Relaxed structures: P-3m1 SrMg2As2(10-11) on P63mc BeO(10-10)

2 cells of SrMg2As2(10-11) on 6 of BeO(10-10), with [1-210] along [0001]; the film is strained by −0.8% and −3.0% in the plane and +0.9% along its normal. The learned potential PET-MAD placed the film on the substrate, for up to three pairs of terminations. DFT then relaxed up to 6 Å on each side of the interface, with the rest of the substrate held and the rest of the film rigid, and the same atoms of each slab alone.

The interface (24 As, 84 Be, 24 Mg, 84 O and 12 Sr atoms), relaxed in r2SCAN+rVV10:
228
Lattice="0 4.3662 0 -16.1321 0 0 0 0 50.4" pbc="T T F"
O -13.445 2.743 7.609
O -10.756 2.743 7.609
O -8.067 2.743 7.609
O -5.379 2.743 7.609
O -2.69 2.743 7.609
O -0.001 2.743 7.609
Be -13.445 4.226 7.831
Be -10.756 4.226 7.831
Be -8.068 4.226 7.831
Be -5.379 4.226 7.831
Be -2.69 4.226 7.831
Be -0.002 4.226 7.831
Be -14.789 2.197 8.243
Be -12.1 2.197 8.243
Be -9.411 2.197 8.243
Be -6.723 2.197 8.243
Be -4.034 2.197 8.243
Be -1.345 2.197 8.243
O -14.79 0.538 8.309
O -12.101 0.538 8.309
O -9.412 0.538 8.309
O -6.724 0.538 8.309
O -4.035 0.538 8.309
O -1.346 0.538 8.309
O -14.789 2.722 9.901
O -12.1 2.722 9.901
O -9.412 2.722 9.901
O -6.723 2.722 9.901
O -4.034 2.722 9.901
O -1.345 2.722 9.901
Be -14.788 4.351 9.932
Be -12.099 4.351 9.932
Be -9.41 4.351 9.932
Be -6.722 4.351 9.932
Be -4.033 4.351 9.932
Be -1.344 4.351 9.932
O -13.444 0.537 10.66
O -10.755 0.537 10.66
O -8.066 0.537 10.66
O -5.377 0.537 10.66
O -2.689 0.537 10.66
O 0 0.537 10.66
Be -13.444 2.193 10.653
Be -10.755 2.193 10.653
Be -8.066 2.193 10.653
Be -5.378 2.193 10.653
Be -2.689 2.193 10.653
Be -0.001 2.193 10.653
Be -13.444 0 12.214
Be -10.755 0 12.214
Be -8.066 0 12.214
Be -5.377 0 12.214
Be -2.689 0 12.214
Be 0 0 12.214
O -13.444 2.716 12.214
O -10.755 2.716 12.214
O -8.066 2.716 12.214
O -5.377 2.716 12.214
O -2.689 2.716 12.214
O 0 2.716 12.214
O -14.788 0.533 12.99
O -12.099 0.533 12.99
O -9.41 0.533 12.99
O -6.722 0.533 12.99
O -4.033 0.533 12.99
O -1.344 0.533 12.99
Be -14.788 2.183 12.99
Be -12.099 2.183 12.99
Be -9.41 2.183 12.99
Be -6.722 2.183 12.99
Be -4.033 2.183 12.99
Be -1.344 2.183 12.99
Be -14.788 0 14.543
Be -12.099 0 14.543
Be -9.41 0 14.543
Be -6.722 0 14.543
Be -4.033 0 14.543
Be -1.344 0 14.543
O -14.788 2.716 14.543
O -12.099 2.716 14.543
O -9.41 2.716 14.543
O -6.722 2.716 14.543
O -4.033 2.716 14.543
O -1.344 2.716 14.543
O -13.443 0.533 15.319
O -10.755 0.533 15.319
O -8.066 0.533 15.319
O -5.377 0.533 15.319
O -2.689 0.533 15.319
O 0 0.533 15.319
Be -13.443 2.183 15.319
Be -10.755 2.183 15.319
Be -8.066 2.183 15.319
Be -5.377 2.183 15.319
Be -2.689 2.183 15.319
Be 0 2.183 15.319
Be -13.443 0 16.871
Be -10.755 0 16.871
Be -8.066 0 16.871
Be -5.377 0 16.871
Be -2.689 0 16.871
Be 0 0 16.871
O -13.443 2.716 16.871
O -10.755 2.716 16.871
O -8.066 2.716 16.871
O -5.377 2.716 16.871
O -2.689 2.716 16.871
O 0 2.716 16.871
O -14.788 0.533 17.647
O -12.099 0.533 17.647
O -9.41 0.533 17.647
O -6.722 0.533 17.647
O -4.033 0.533 17.647
O -1.344 0.533 17.647
Be -14.788 2.183 17.647
Be -12.099 2.183 17.647
Be -9.41 2.183 17.647
Be -6.722 2.183 17.647
Be -4.033 2.183 17.647
Be -1.344 2.183 17.647
Be -14.799 0.029 19.201
Be -12.096 0.008 19.202
Be -4.015 0.003 19.197
Be -1.343 0.027 19.222
O -14.788 2.742 19.199
O -12.094 2.72 19.204
O -9.404 2.696 19.212
O -6.723 2.696 19.214
O -4.039 2.716 19.204
O -1.346 2.735 19.204
Be -6.73 4.349 19.193
Be -9.412 4.353 19.213
O -5.372 0.515 19.92
O -13.446 0.561 19.931
Be -10.753 2.159 19.941
Be -2.698 2.187 19.943
O -10.757 0.522 19.983
O -8.069 0.491 19.968
O -2.687 0.552 19.986
O 0 0.579 19.977
Be -8.051 2.129 19.977
Be -16.12 2.215 19.955
Be -13.454 2.198 19.957
Be -5.383 2.152 19.973
Be -5.37 4.333 21.444
Be -13.463 0.063 21.497
O -2.704 2.749 21.54
O -13.428 2.783 21.534
O -0.009 2.818 21.541
Be -16.114 0.108 21.622
O -8.067 2.614 21.587
O -10.737 2.687 21.56
O -5.375 2.67 21.579
Be -10.77 4.347 21.628
Be -8.051 4.273 21.578
Be -2.694 0.036 21.657
Be -1.348 2.159 22.032
Be -9.411 1.96 22.087
Be -12.088 2.108 22.106
O -6.679 0.398 22.196
O -12.156 0.578 22.246
O -14.746 0.696 22.235
Be -4.024 2.074 22.17
O -9.396 0.453 22.296
O -4.089 0.54 22.26
O -1.335 0.663 22.314
Be -14.805 2.27 22.28
Be -6.733 1.965 22.361
Mg -5.453 4.126 23.945
Mg -13.495 0.825 24.046
As -14.805 3.067 24.736
As -6.743 1.907 24.789
Sr -9.032 3.9 24.912
Sr -0.954 1.035 24.965
As -3.172 3.416 25.144
As -11.218 1.478 25.264
Mg -4.396 1.403 26.08
Mg -12.457 3.498 26.118
Mg -7.258 1.499 27.392
Mg -15.309 3.4 27.375
As -0.465 1.253 28.146
As -8.531 3.651 28.15
Sr -10.743 1.411 28.416
Sr -2.683 3.491 28.39
As -4.913 1.341 28.669
As -12.988 3.555 28.691
Mg -14.258 1.356 29.425
Mg -6.191 3.539 29.425
Mg -0.909 1.369 30.812
Mg -8.975 3.553 30.812
As -10.246 1.37 31.585
As -2.18 3.553 31.585
Sr -4.396 1.36 31.825
Sr -12.462 3.543 31.825
As -14.68 1.353 32.068
As -6.614 3.536 32.068
Mg -7.887 1.356 32.841
Mg -15.953 3.539 32.841
Mg -10.671 1.369 34.228
Mg -2.605 3.553 34.228
As -3.876 1.37 35.002
As -11.941 3.553 35.002
Sr -14.158 1.36 35.241
Sr -6.092 3.543 35.241
As -8.309 1.353 35.484
As -0.243 3.536 35.484
Mg -1.517 1.356 36.258
Mg -9.583 3.539 36.258
Mg -4.301 1.369 37.645
Mg -12.367 3.553 37.645
As -13.649 1.367 38.368
As -5.583 3.55 38.368
Sr -7.8 1.362 38.637
Sr -15.866 3.545 38.637
As -1.957 1.363 38.927
As -10.023 3.546 38.927
Mg -11.318 1.364 39.687
Mg -3.252 3.548 39.687
Mg -14.161 1.363 40.973
Mg -6.095 3.546 40.973
As -7.327 1.363 41.808
As -15.393 3.546 41.808
Sr -1.421 1.362 42.083
Sr -9.488 3.545 42.083
As -11.746 1.361 42.348
As -3.68 3.544 42.348
Mg -4.975 1.361 42.797
Mg -13.041 3.545 42.797

The strained slab of P-3m1 SrMg2As2(10-11) alone (24 As, 24 Mg and 12 Sr atoms), relaxed in r2SCAN+rVV10:
60
Lattice="0 4.3662 0 -16.1321 0 0 0 0 32" pbc="T T F"
Mg -13.582 1.369 6.738
Mg -5.515 3.552 6.738
As -6.811 1.367 7.184
As -14.877 3.55 7.184
Sr -1 1.365 7.449
Sr -9.066 3.549 7.449
As -11.225 1.365 7.725
As -3.159 3.547 7.725
Mg -4.392 1.365 8.56
Mg -12.459 3.549 8.561
Mg -7.235 1.365 9.847
Mg -15.301 3.548 9.847
As -0.463 1.365 10.609
As -8.529 3.549 10.609
Sr -10.751 1.366 10.899
Sr -2.685 3.548 10.899
As -4.903 1.363 11.167
As -12.969 3.546 11.167
Mg -14.252 1.361 11.89
Mg -6.186 3.544 11.89
Mg -0.904 1.375 13.277
Mg -8.97 3.558 13.277
As -10.24 1.375 14.05
As -2.174 3.558 14.05
Sr -4.391 1.365 14.29
Sr -12.457 3.548 14.29
As -14.674 1.359 14.532
As -6.608 3.542 14.532
Mg -7.882 1.361 15.306
Mg -15.948 3.544 15.306
Mg -10.666 1.375 16.693
Mg -2.599 3.558 16.693
As -3.87 1.375 17.467
As -11.936 3.558 17.467
Sr -14.152 1.365 17.706
Sr -6.086 3.548 17.706
As -8.304 1.359 17.949
As -0.238 3.542 17.949
Mg -1.512 1.361 18.723
Mg -9.578 3.544 18.723
Mg -4.295 1.375 20.11
Mg -12.361 3.558 20.11
As -13.644 1.372 20.833
As -5.578 3.555 20.833
Sr -7.794 1.367 21.102
Sr -15.86 3.55 21.102
As -1.952 1.368 21.392
As -10.018 3.551 21.392
Mg -11.313 1.37 22.151
Mg -3.247 3.553 22.151
Mg -14.156 1.369 23.438
Mg -6.09 3.552 23.438
As -7.322 1.368 24.273
As -15.388 3.551 24.273
Sr -1.416 1.367 24.547
Sr -9.482 3.55 24.547
As -11.741 1.366 24.813
As -3.674 3.549 24.813
Mg -4.97 1.367 25.262
Mg -13.036 3.55 25.262
